Relaxed crystal structures

Cr2Mn3Ga (P4/mmm), relaxed in OFR2:
{"group": "P4/mmm", "cell": {"a": 2.811, "c": 8.474}, "sites": [["Cr", "2g", 0, 0, 0.1688], ["Mn", "1c", 0.5, 0.5, 0], ["Mn", "2h", 0.5, 0.5, 0.3158], ["Ga", "1b", 0, 0, 0.5]]}
